Relaxed structures: amorphous SiO2/HfO2 with an oxide layer of 75% Pa and 25% Zr

Each slab has the added oxide between SiO2 below and HfO2 above. Learned potentials melted, quenched and relaxed it. DFT then relaxed only its middle, for up to 12 steps.

A slab (Hf24O115Pa6Si24Zr2), relaxed in r2SCAN:
171
Lattice="10.5 0 0 0 10.5 0 0 0 30" pbc="T T F"
O 3.967 4.629 5.302
O 3.258 1.998 5.538
O 1.226 3.705 5.594
O 4.621 7.228 5.635
Si 2.859 3.557 5.897
O 6.643 5.344 5.965
Si 5.016 5.669 6.049
O 9.304 4.615 6.345
O 6.356 9.007 6.3
O 9.648 1.973 6.366
O 8.404 7.239 6.403
O 3.869 9.921 6.354
O 8.76 9.915 6.527
Si 10.417 3.417 6.576
Si 4.815 8.59 6.569
Si 8.084 5.656 6.73
Si 3.644 0.997 6.784
Si 7.81 8.662 6.932
Si 8.967 0.831 7.315
O 5.014 1.647 7.373
O 2.965 3.715 7.509
O 4.716 5.544 7.627
O 2.458 1.23 7.926
O 7.546 1.38 7.873
O 0.539 3.223 8.095
O 4.599 8.04 8.099
O 2.336 6.853 8.283
O 8.011 5.58 8.359
Si 6.07 1.26 8.52
Si 2.073 2.758 8.461
Si 3.93 6.607 8.525
O 9.85 0.458 8.609
O 7.625 8.585 8.565
O 5.637 10.237 8.888
O 10.43 6.488 9.083
O 0.984 8.976 9.174
Si 1.235 7.365 9.364
Si 9.027 5.883 9.581
Si 6.674 9.285 9.669
O 5.905 2.194 9.827
Si 0.197 10.219 9.76
O 2.246 2.975 10.065
O 4.145 6.398 10.117
O 9.284 4.481 10.287
O 1.159 0.753 10.512
O 7.551 10.353 10.547
O 8.395 6.855 10.7
O 6.159 8.168 10.731
O 1.708 6.874 10.839
O 9.87 9.51 10.946
Si 1.414 2.166 11.229
Si 6.357 2.356 11.371
O 7.946 2.597 11.443
Si 3.231 6.769 11.435
Si 9.154 3.641 11.638
O 0.062 2.874 11.726
Si 7.274 7.45 11.67
Si 8.576 9.988 11.743
O 5.54 3.597 12.05
O 3.381 8.189 12.184
O 6.032 1.042 12.264
O 3.542 5.533 12.479
O 7.963 8.669 12.542
O 2.248 1.914 12.598
O 6.799 6.333 12.728
O 8.823 4.577 12.915
O 8.977 0.405 12.986
Si 5.655 0.788 13.818
Pa 4.61 4.285 13.78
Si 7.899 5.603 13.767
O 4.537 10.147 13.835
Pa 2.742 9.099 14.073
Si 1.9 2.188 14.199
O 5.271 2.275 14.411
O 0.466 9.133 14.374
O 2.812 3.536 14.492
O 8.762 6.705 14.542
O 0.358 2.276 14.591
O 6.806 4.788 14.703
O 3.316 7.28 14.701
O 6.852 0.238 14.796
Pa 9.025 9.703 14.788
O 2.483 0.903 15.009
O 10.005 4.479 15.833
O 8.988 0.896 16.12
O 2.886 9.211 16.3
Hf 10.093 2.595 16.441
Pa 10.018 6.376 16.533
O 4.979 6.125 16.557
O 1.569 6.372 16.553
O 9.11 8.613 16.558
Pa 6.671 1.466 16.847
Zr 6.565 5.027 16.846
Zr 3.326 7.228 16.789
O 4.813 0.682 16.869
Hf 2.878 0.786 17.078
O 8.085 3.209 17.121
O 5.386 3.347 17.065
O 1.45 2.377 17.187
O 8.157 6.181 17.331
O 7.089 10.365 18.211
O 10.206 4.584 18.712
O 2.535 10.172 18.678
O 3.312 2.04 18.847
O 9.951 2.096 18.816
O 3.129 4.607 18.829
O 10.309 7.29 18.788
O 2.886 7.42 18.812
O 6.583 4.74 18.907
O 6.595 7.579 18.943
Pa 8.3 8.664 18.854
O 10.171 9.852 18.917
O 6.6 2.186 19.039
Hf 1.452 3.421 19.14
Hf 4.836 3.469 19.222
Hf 8.397 3.46 19.284
Hf 1.321 8.714 19.399
Hf 3.174 0.697 20.446
Hf 10.078 0.781 20.421
Hf 10.164 5.978 20.42
Hf 3.18 6.099 20.415
O 4.874 10.188 20.37
Hf 6.519 0.718 20.469
Hf 6.514 6.223 20.455
O 1.389 4.897 20.618
O 8.416 4.936 20.625
O 8.264 10.146 20.561
O 1.355 2.171 20.743
O 4.857 4.889 20.652
O 8.423 7.434 20.799
O 4.835 2.197 20.902
O 8.42 2.192 20.896
O 1.35 7.402 20.931
O 1.353 10.115 20.863
O 4.821 7.328 20.952
O 6.61 1.027 22.549
O 10.108 1.025 22.546
O 3.112 6.275 22.549
O 10.111 6.274 22.546
O 3.113 1.025 22.55
O 6.606 6.276 22.551
O 3.114 3.552 22.742
O 6.607 3.553 22.743
O 10.112 3.55 22.741
O 3.113 8.802 22.742
O 6.609 8.803 22.741
O 10.111 8.802 22.741
Hf 1.363 2.436 23.029
Hf 4.86 2.435 23.033
Hf 8.36 2.436 23.03
Hf 1.361 7.687 23.028
Hf 4.861 7.685 23.032
Hf 8.36 7.687 23.03
Hf 3.113 5.022 24.133
Hf 6.61 5.021 24.134
Hf 10.112 5.022 24.13
Hf 3.113 10.271 24.133
Hf 6.611 10.272 24.133
Hf 10.112 10.274 24.13
O 1.357 1.067 24.503
O 4.865 1.066 24.509
O 8.363 1.066 24.505
O 1.358 6.316 24.499
O 4.861 6.315 24.507
O 8.363 6.313 24.5
O 1.364 3.874 24.556
O 4.859 3.871 24.564
O 8.36 3.872 24.556
O 1.363 9.126 24.554
O 4.862 9.123 24.56
O 8.36 9.124 24.556

A slab (Hf24O115Pa6Si24Zr2), relaxed in r2SCAN:
171
Lattice="10.5 0 0 0 10.5 0 0 0 30" pbc="T T F"
O 2.502 4.258 5.234
O 5.231 5.897 5.456
O 10.445 3.09 5.652
Si 3.899 4.96 5.883
O 7.493 2.953 6.078
O 7.966 6.501 6.113
Si 1.437 3.488 6.247
O 4.702 3.563 6.211
Si 9.06 3.06 6.593
Si 6.396 6.218 6.6
O 0.376 6.528 6.626
O 2.119 2.193 6.911
O 3.147 6.063 6.856
Si 6.14 3.351 6.96
Si 9.309 6.097 6.996
O 9.16 4.525 7.237
O 6.425 4.864 7.537
Si 1.668 5.991 7.546
O 5.918 7.503 7.456
O 9.197 1.808 7.626
O 1.319 4.409 7.607
O 5.834 2.175 8.03
O 5.696 10.062 8.194
O 3.481 0.656 8.276
O 9.209 6.753 8.444
Si 2.323 1.757 8.464
Si 6.169 8.598 8.615
Si 5.029 0.92 8.694
O 7.749 8.847 8.807
O 0.892 1.212 8.985
O 1.892 6.64 9.026
Si 9.854 1.72 9.109
Si 8.852 7.889 9.513
O 2.872 2.781 9.589
O 9.966 3.209 9.794
O 5.496 8.036 9.942
O 10.393 8.342 9.865
O 9.071 0.839 10.229
Si 0.861 7.052 10.213
O 4.985 1.333 10.275
O 0.007 5.704 10.465
Si 3.74 2.233 10.86
O 8.271 7.398 10.944
Si 10.247 4.234 11.005
O 4.366 6.171 11.312
Si 4.949 7.692 11.406
O 7.304 9.902 11.467
Si 8.246 0.691 11.633
O 4.17 3.549 11.633
O 1.619 7.426 11.567
O 3.921 8.838 11.817
O 2.952 1.311 11.911
O 6.482 4.594 11.855
O 7.527 2.091 12.011
O 0.979 3.852 12.015
O 8.978 4.27 11.998
Si 4.916 4.875 12.076
Si 7.606 3.636 12.5
O 6.093 7.584 12.582
Pa 8.005 8.359 12.796
O 9.054 0.127 12.998
Si 1.14 7.972 13.013
Zr 3.412 10.281 13.034
O 10.027 7.809 13.175
O 1.597 9.5 13.255
Si 0.849 3.657 13.615
O 5.502 10.396 13.594
O 4.626 5.04 13.668
O 0.124 2.229 13.897
O 7.461 3.698 14.125
O 1.954 7.023 14.07
O 2.359 3.652 14.248
O 10.405 4.768 14.329
Si 3.724 4.339 14.784
O 4.202 8.255 14.83
O 3.504 0.536 15.103
Pa 9.768 0.748 15.079
O 7.525 8.748 15.124
Si 3.06 7.216 15.221
O 0.123 9.492 15.495
Pa 5.622 9.912 15.486
O 7.347 1.363 15.621
O 4.561 3.176 15.568
Si 9.755 5.136 15.773
O 3.368 5.635 15.759
O 8.375 5.997 15.848
Pa 6.988 3.307 16.151
O 0.979 1.59 16.311
O 9.403 3.655 16.52
O 0.349 6.036 16.515
O 2.388 7.597 16.642
Pa 3.122 1.769 16.755
O 6.033 4.981 16.798
Zr 7.712 7.616 17.006
O 2.071 3.664 17.095
O 5.87 8.685 17.185
Hf 0.837 8.757 17.245
O 9.366 0.856 17.322
O 5.011 0.708 17.412
O 2.301 10.154 17.513
Hf 1.945 5.65 17.635
O 9.293 8.603 17.602
Hf 0.174 2.559 17.972
O 4.269 3.332 18.643
O 7.192 3.446 18.596
O 7.283 6.446 18.744
O 1.035 7.303 18.713
O 0.473 4.46 18.775
Pa 5.612 5.011 18.937
O 3.62 6.015 18.907
O 7.38 8.943 19.002
O 1.952 1.802 19.055
Hf 5.583 9.962 19.105
Hf 8.925 10.367 19.064
O 3.862 8.818 19.191
O 0.417 9.756 19.244
Hf 2.426 10.323 19.482
O 9.479 1.829 19.591
O 7.105 0.802 19.739
O 4.14 0.765 20.132
Hf 7.676 2.616 20.383
Hf 3.682 2.683 20.43
Hf 7.398 7.593 20.537
Hf 0.341 7.994 20.512
O 9.447 6.532 20.579
Hf 3.648 7.341 20.559
Hf 0.334 4.946 20.652
O 5.543 6.413 20.658
O 5.635 3.537 20.878
O 1.784 6.445 20.926
O 9.044 9.083 20.946
O 2.104 3.792 21.041
O 5.775 8.948 20.979
O 9.093 3.926 21.071
O 2.15 9.01 21.056
O 0.365 2.5 22.669
O 3.863 2.5 22.67
O 7.365 2.502 22.669
O 0.366 7.75 22.671
O 3.864 7.75 22.672
O 7.368 7.751 22.672
O 0.371 5.027 22.866
O 3.87 5.026 22.866
O 7.37 5.029 22.863
O 0.369 10.276 22.865
O 3.869 10.276 22.866
O 7.369 10.277 22.863
Hf 2.119 3.912 23.155
Hf 5.62 3.913 23.153
Hf 9.12 3.914 23.153
Hf 2.118 9.162 23.157
Hf 5.619 9.164 23.155
Hf 9.119 9.163 23.156
Hf 0.369 1.249 24.253
Hf 3.87 1.249 24.254
Hf 7.37 1.25 24.252
Hf 0.371 6.498 24.256
Hf 3.871 6.497 24.256
Hf 7.371 6.498 24.255
O 2.116 2.542 24.628
O 5.617 2.543 24.625
O 9.117 2.543 24.625
O 2.116 7.792 24.631
O 5.617 7.793 24.627
O 9.119 7.793 24.629
O 2.12 0.101 24.68
O 5.621 0.102 24.679
O 9.119 0.101 24.679
O 2.122 5.35 24.681
O 5.622 5.351 24.679
O 9.12 5.352 24.679

A slab (Hf24O115Pa6Si24Zr2), relaxed in r2SCAN:
171
Lattice="10.5 0 0 0 10.5 0 0 0 29" pbc="T T F"
O 4.016 4.548 5.154
O 9.2 5.596 5.225
O 5.059 8.904 5.234
O 1.372 5.433 5.273
O 3.246 7.139 5.333
O 6.581 5.103 5.359
O 7.426 7.683 5.399
O 5.934 2.507 5.517
O 7.062 10.428 5.471
O 8.515 2.015 5.62
O 2.529 9.743 5.612
Si 2.9 5.617 5.741
O 0.161 3.307 5.793
Si 5.436 4.038 5.825
Si 7.759 6.128 5.808
O 0.315 0.647 5.923
Si 0.003 4.905 5.946
Si 3.629 8.592 5.905
Si 6.535 8.962 5.9
Si 7.073 1.446 6.051
Si 9.963 1.967 6.323
Si 1.467 10.311 6.696
O 5.168 4.098 7.44
O 2.956 5.472 7.366
O 7.894 6.068 7.419
O 0.84 8.974 7.415
O 10.377 5.223 7.545
O 3.792 8.636 7.541
O 6.391 8.9 7.539
O 7.075 1.338 7.669
O 2.117 0.875 7.77
O 9.82 1.981 7.943
O 5.305 6.587 7.899
O 4.625 1.343 8.249
Si 4.356 5.309 8.164
Si 5.158 8.145 8.282
Si 9.157 5.873 8.398
O 9.565 7.425 8.753
Si 10.488 8.757 8.804
Si 3.199 1.017 8.973
Si 6.176 1.581 9.064
O 9.759 10.191 9.107
Si 9.079 1.157 9.169
O 6.793 3.129 9.519
O 8.688 5.013 9.66
O 4.091 5.086 9.711
O 7.58 0.734 9.803
O 2.682 2.235 9.939
O 5.31 8.29 9.858
O 3.178 10.236 10.014
O 0.855 8.508 10.146
O 9.285 2.42 10.294
Si 8.141 3.637 10.267
O 5.465 1.301 10.623
Si 3.85 5.159 11.287
Si 2.825 2.375 11.544
O 2.415 5.867 11.559
Si 3.154 10.102 11.647
O 10.413 4.766 11.717
Zr 5.768 8.01 11.728
Si 0.514 8.758 11.71
O 3.719 3.666 11.863
O 7.841 3.777 11.89
O 5.114 5.911 11.985
O 9.611 9.397 12.134
Pa 6.796 1.263 12.163
O 1.354 2.487 12.231
O 7.591 6.936 12.208
O 6.953 9.591 12.22
O 1.71 9.695 12.234
O 3.479 1.079 12.27
Si 0.982 5.822 12.296
O 4.208 9.073 12.274
O 0.444 7.313 12.46
O 8.828 1.415 12.93
Pa 10.066 3.073 13.045
O 5.728 2.759 13.353
Pa 7.077 5.492 13.459
O 1.004 5.203 13.842
O 3.155 7.151 14.014
O 5.787 7.529 14.026
Pa 8.498 9.078 13.956
O 6.918 0.469 14.327
O 8.862 4.298 14.45
O 3.492 3.954 14.584
Si 4.994 3.321 14.664
O 8.411 6.792 14.755
Si 4.39 7.918 14.758
O 5.926 4.646 15.023
O 10.007 9.255 15.03
O 0.394 2.124 15.193
O 4.429 9.459 15.273
Pa 2.503 5.627 15.366
O 4.883 2.175 15.818
Hf 9.675 5.662 15.835
Hf 5.907 0.113 15.918
O 0.924 6.987 16.071
O 7.393 9.159 16.093
O 4.058 7.107 16.225
O 0.798 4.478 16.254
Pa 0.743 2.482 17.073
O 2.656 1.439 17.477
O 2.933 4.196 17.514
O 9.054 4.326 17.467
O 9.276 6.881 17.487
O 6.249 1.429 17.645
O 9.294 1.613 17.614
Hf 0.598 8.152 17.739
O 2.454 9.049 17.768
O 5.721 9.489 17.797
Hf 4.33 2.704 17.878
O 6.013 4.003 17.87
O 6.071 6.962 17.854
Hf 7.69 8.208 17.891
O 9.513 9.377 17.85
Hf 4.301 8.057 18.035
Hf 7.726 2.809 18.162
O 0.93 6.538 18.926
Hf 2.48 0.107 19.198
O 0.785 1.273 19.161
Zr 9.463 5.473 19.206
O 4.013 6.483 19.227
Hf 9.528 0.26 19.29
Hf 2.445 5.12 19.29
Hf 6.002 5.477 19.251
Hf 6.014 0.237 19.372
O 4.264 1.311 19.39
O 7.807 6.556 19.514
O 0.701 4.06 19.64
O 7.642 9.316 19.648
O 7.763 1.388 19.658
O 4.199 3.963 19.734
O 7.795 4.054 19.748
O 0.743 9.297 19.715
O 4.202 9.277 19.768
O 2.477 5.182 21.375
O 5.979 5.183 21.375
O 9.477 5.182 21.374
O 2.476 10.434 21.387
O 5.979 10.433 21.384
O 9.475 10.433 21.39
O 2.477 2.653 21.574
O 5.974 2.654 21.575
O 9.475 2.655 21.576
O 2.477 7.908 21.579
O 5.975 7.907 21.578
O 9.477 7.907 21.579
Hf 0.727 3.768 21.856
Hf 4.226 3.767 21.858
Hf 7.725 3.769 21.857
Hf 0.727 9.021 21.871
Hf 4.227 9.02 21.869
Hf 7.726 9.021 21.87
Hf 2.476 1.184 22.969
Hf 5.976 1.182 22.968
Hf 9.475 1.186 22.97
Hf 2.476 6.429 22.961
Hf 5.975 6.429 22.961
Hf 9.475 6.428 22.961
O 0.726 5.133 23.331
O 4.227 5.133 23.331
O 7.729 5.134 23.331
O 0.727 10.388 23.346
O 4.23 10.386 23.343
O 7.724 10.387 23.346
O 0.726 2.33 23.386
O 4.224 2.328 23.389
O 7.724 2.33 23.387
O 0.726 7.574 23.39
O 4.225 7.574 23.391
O 7.724 7.574 23.39

A slab (Hf24O115Pa6Si24Zr2), relaxed in r2SCAN:
171
Lattice="10.5 0 0 0 10.5 0 0 0 30" pbc="T T F"
O 6.726 3.791 5.397
O 4.233 2.712 5.467
O 1.91 1.123 5.856
O 9.252 4.657 5.893
Si 5.255 3.833 6.082
O 4.84 5.424 6.061
O 0.233 6.815 6.21
O 0.331 9.541 6.232
Si 3.357 1.663 6.383
Si 7.985 3.82 6.425
O 4.16 0.255 6.611
O 8.288 2.269 6.744
O 8.543 8.26 6.686
Si 10.364 5.351 6.848
Si 10.164 8.204 6.845
Si 1.011 0.326 6.958
O 1.026 4.237 6.991
O 6.202 9.382 7.085
O 4.175 7.852 7.217
Si 4.406 6.244 7.427
Si 4.647 9.438 7.464
O 10.489 1.35 7.663
O 2.946 2.609 7.664
O 5.408 3.419 7.679
Si 7.622 9.087 7.739
O 7.623 4.59 7.815
O 3.037 5.492 7.817
Si 8.918 1.454 7.982
Si 2.288 4.052 7.992
O 8.337 10.475 8.075
O 1.908 10.267 8.182
O 9.9 5.67 8.381
O 10.433 8.205 8.459
O 5.475 5.844 8.635
Si 6.268 4.406 8.668
O 4.267 9.809 9.005
O 7.386 8.302 9.124
O 8.599 2.178 9.379
Si 10.288 6.881 9.387
Si 2.789 10.349 9.521
O 1.978 3.827 9.6
O 1.2 6.541 10.124
O 2.71 1.336 10.164
O 6.381 3.956 10.173
O 9.287 7.194 10.582
Si 7.777 7.754 10.596
O 2.126 9.369 10.607
Si 1.847 2.614 10.681
O 0.26 2.319 10.877
Si 9.152 2.467 10.871
O 6.985 6.387 11.014
O 8.624 3.966 11.264
Si 7.188 4.764 11.363
O 7.7 9.052 11.594
Si 1.657 6.421 11.679
O 10.208 9.773 11.792
O 8.55 1.277 11.866
O 3.229 6.056 11.889
Si 1.271 9.35 11.986
O 2.434 2.952 12.168
Si 8.71 10.153 12.262
O 0.702 5.324 12.412
O 1.336 7.808 12.456
O 6.292 4.51 12.651
Zr 4.758 5.731 13.142
O 1.925 10.341 13.055
O 8.611 5.813 13.33
Si 10.048 5.075 13.513
O 9.749 3.471 13.572
Si 2.798 3.087 13.725
O 4.164 3.953 13.918
O 6.19 6.993 13.869
O 8.44 10.232 13.868
O 3.285 1.779 14.606
Pa 9.04 1.845 14.712
O 1.7 3.802 14.695
O 3.739 6.59 14.829
O 6.8 1.794 14.886
O 4.232 9.322 14.884
O 10.422 5.789 14.961
Zr 2.318 10.192 14.991
O 0.578 1.156 15.213
Pa 7.585 6.268 15.231
O 1.479 8.405 15.248
O 6.286 4.576 15.598
Si 4.363 7.889 15.61
Pa 5.207 2.803 15.779
Pa 1.589 6.48 16.099
Pa 6.91 9.865 16.079
O 9.358 3.151 16.232
O 8.378 8.164 16.209
O 5.864 7.827 16.258
O 8.601 0.544 16.508
Pa 1.442 2.641 16.573
O 3.592 3.805 16.716
O 5.391 0.665 16.75
O 2.617 0.63 16.879
O 3.367 7.862 16.921
O 8.27 5.7 17.173
O 0.743 4.439 17.395
O 0.476 7.29 17.513
Hf 9.048 7.605 18.176
O 7.372 9.685 18.181
O 0.011 2.087 18.334
Hf 9.217 4.06 18.275
O 7.9 2.41 18.417
O 5.143 2.578 18.415
O 2.561 5.883 18.423
Hf 3.894 0.773 18.509
O 10.03 9.432 18.546
O 2.611 2.499 18.622
O 5.117 5.872 18.591
Hf 8.926 0.663 18.69
O 4.705 9.373 18.674
Hf 3.86 7.497 18.849
Hf 3.75 4.223 18.887
O 9.7 5.883 19.089
O 7.515 7.605 19.629
O 2.305 0.323 19.752
O 7.588 4.331 19.811
Hf 6.515 2.486 19.95
Hf 1.016 5.931 19.939
O 2.252 7.814 19.967
Hf 6.304 9.456 19.966
Hf 1.165 2.375 20.058
Hf 6.481 5.924 20.071
Hf 0.913 9.38 20.052
O 7.568 0.63 20.223
O 10.298 3.897 20.297
O 2.291 4.243 20.317
O 5.062 0.762 20.37
O 10.284 0.698 20.48
O 5.088 4.128 20.506
O 5.107 7.657 20.528
O 10.318 7.689 20.55
O 0.965 2.415 22.125
O 6.215 2.418 22.124
O 0.963 5.905 22.126
O 6.214 5.908 22.126
O 0.961 9.406 22.122
O 6.211 9.411 22.121
O 3.688 2.408 22.325
O 8.936 2.409 22.319
O 3.685 5.906 22.326
O 8.935 5.908 22.322
O 3.683 9.404 22.319
O 8.934 9.409 22.313
Hf 4.797 0.656 22.606
Hf 10.049 0.659 22.605
Hf 4.802 4.158 22.613
Hf 10.052 4.159 22.609
Hf 4.797 7.655 22.608
Hf 10.048 7.658 22.605
Hf 2.213 2.405 23.712
Hf 7.463 2.407 23.709
Hf 2.212 5.903 23.714
Hf 7.463 5.908 23.711
Hf 2.211 9.402 23.709
Hf 7.462 9.408 23.705
O 3.355 0.65 24.132
O 0.915 0.659 24.079
O 6.166 0.661 24.078
O 8.607 0.656 24.13
O 0.918 4.158 24.087
O 3.361 4.154 24.138
O 6.169 4.161 24.088
O 8.611 4.156 24.132
O 0.915 7.655 24.081
O 3.356 7.655 24.136
O 6.167 7.662 24.08
O 8.608 7.661 24.131

A slab (Hf24O115Pa6Si24Zr2), relaxed in r2SCAN:
171
Lattice="10.5 0 0 0 10.5 0 0 0 30" pbc="T T F"
O 2.177 1.953 5.129
O 4.917 3.121 5.391
O 10.025 1.533 5.547
O 7.594 2.522 5.643
O 1.139 9.95 5.649
O 7.888 10.375 5.776
Si 1.027 1.058 5.907
Si 3.613 2.255 5.902
O 4.228 0.771 6.076
Si 8.544 1.323 6.192
Si 6.32 3.353 6.228
O 6.665 4.953 6.235
O 7.317 7.693 6.173
O 0.892 7.412 6.388
O 9.104 5.886 6.509
O 3.289 8.769 6.527
O 0.946 4.78 6.73
Si 1.653 8.799 6.696
Si 7.544 6.204 6.816
Si 7.343 9.203 6.776
Si 0.102 6.146 7.037
Si 4.272 9.977 7.045
O 3.107 3.1 7.202
O 5.803 9.532 7.168
O 1.308 1.248 7.513
O 6.145 2.661 7.706
Si 2.081 4.221 7.737
O 8.712 1.345 7.836
O 3.034 5.487 8.093
O 8.376 9.32 8.056
O 1.35 9.315 8.238
O 3.615 0.023 8.431
O 7.179 6.339 8.395
Si 2.012 0.276 8.624
O 10.498 6.438 8.617
Si 8.544 0.18 8.96
O 1.212 4.086 9.143
Si 5.747 2.834 9.307
O 4.851 4.16 9.37
Si 3.992 5.519 9.416
O 4.968 6.811 9.509
Si 0.15 5.204 9.693
Si 6.561 6.753 9.807
O 7.237 0.259 9.88
O 9.219 4.508 9.852
O 9.832 10.432 9.854
O 1.776 0.982 10.028
O 7.15 3.075 10.035
O 5.006 1.751 10.32
O 7.092 8.137 10.419
Si 7.918 4.272 10.754
O 3.246 5.543 10.853
O 6.985 5.598 10.87
Si 7.1 9.618 11.046
O 0.496 5.83 11.167
Si 9.969 9.965 11.394
O 0.147 8.496 11.52
O 5.638 9.925 11.635
Si 4.804 0.832 11.653
Si 1.808 1.361 11.667
O 2 3.012 11.655
O 3.235 0.462 11.904
O 8.434 9.846 11.969
O 0.363 0.607 12.08
O 8.327 3.774 12.214
Si 0.144 7.042 12.236
Pa 2.659 4.795 12.705
O 9.314 6.79 13.093
O 5.111 1.341 13.184
O 1.456 6.884 13.185
O 1.925 1.547 13.557
Si 8.079 3.41 13.748
O 7.03 8.293 13.672
O 4.295 3.805 13.756
O 7.769 1.821 13.977
O 3.808 6.58 13.952
O 3.406 9.214 14.105
Zr 3.552 0.734 14.311
O 1.554 4.216 14.311
O 6.842 4.276 14.359
O 9.458 3.697 14.518
Pa 5.336 7.88 14.601
Hf 8.667 7.535 14.838
Hf 2.174 7.712 14.941
Si 5.368 3.877 14.959
Pa 0.617 2.492 15.086
O 0.155 8.167 15.17
O 0.067 0.465 15.251
Pa 7.249 0.781 15.723
O 5.285 10.077 15.703
O 5.578 2.459 15.827
O 6.878 6.983 15.867
O 8.4 9.408 15.878
O 2.533 1.853 15.965
O 4.932 4.983 16.047
O 2.018 6.156 16.239
O 9.213 6.22 16.293
O 4.107 7.695 16.447
O 2.139 9.356 16.41
O 8.861 1.902 16.591
Pa 10.494 9.629 16.82
O 0.598 3.563 17.33
Hf 3.802 5.818 17.506
Zr 0.416 5.982 17.597
Hf 7.517 6.078 17.65
Pa 4.025 9.634 17.653
O 6.689 0.924 17.795
O 7.148 3.905 17.871
O 0.837 0.786 18.007
O 3.927 1.215 18.08
Hf 2.26 2.413 18.059
Hf 5.508 2.676 18.102
Hf 9.083 3.202 18.138
O 3.763 3.819 18.131
O 0.219 7.915 18.132
O 5.511 6.438 18.438
O 9.29 5.138 18.539
O 8.039 7.66 18.596
O 2.167 6.082 18.76
O 2.818 9.008 19.114
O 5.535 9.397 19.2
O 8.985 10.146 19.24
O 9.215 2.208 19.808
Hf 7.104 0.223 19.86
O 1.796 2.122 19.943
O 5.851 2.104 19.927
Hf 0.205 0.592 19.959
Hf 1.947 7.561 20.251
Hf 5.836 7.561 20.256
Hf 9.122 8.048 20.295
O 0.469 9.171 20.545
O 7.354 6.32 20.594
O 0.196 6.546 20.566
O 3.881 6.82 20.642
O 7.341 8.967 20.866
O 3.844 3.955 21.39
O 0.349 3.864 21.534
O 7.338 3.766 21.577
O 7.441 1.139 21.653
O 0.246 1.348 21.78
O 3.83 1.468 21.801
Hf 2.162 2.869 21.931
Hf 5.51 2.851 21.925
Hf 9.1 2.916 21.994
O 2.075 7.291 22.333
O 5.577 7.29 22.327
O 9.089 7.287 22.332
Hf 0.346 5.753 22.531
Hf 3.846 5.757 22.53
Hf 7.351 5.754 22.529
O 2.095 4.768 23.028
O 5.596 4.771 23.027
O 9.095 4.764 23.037
O 2.08 9.861 23.009
O 5.585 9.863 22.998
O 9.08 9.857 23.012
Hf 3.827 0.463 23.547
Hf 0.325 0.46 23.557
Hf 7.328 0.462 23.558
O 2.085 1.798 23.712
O 5.584 1.798 23.714
O 9.086 1.794 23.73
Hf 2.082 8.194 24.138
Hf 5.583 8.198 24.133
Hf 9.086 8.19 24.14
O 0.337 6.939 24.276
O 3.836 6.943 24.27
O 7.336 6.945 24.267
O 3.838 9.384 24.85
O 0.332 9.38 24.858
O 7.325 9.383 24.858
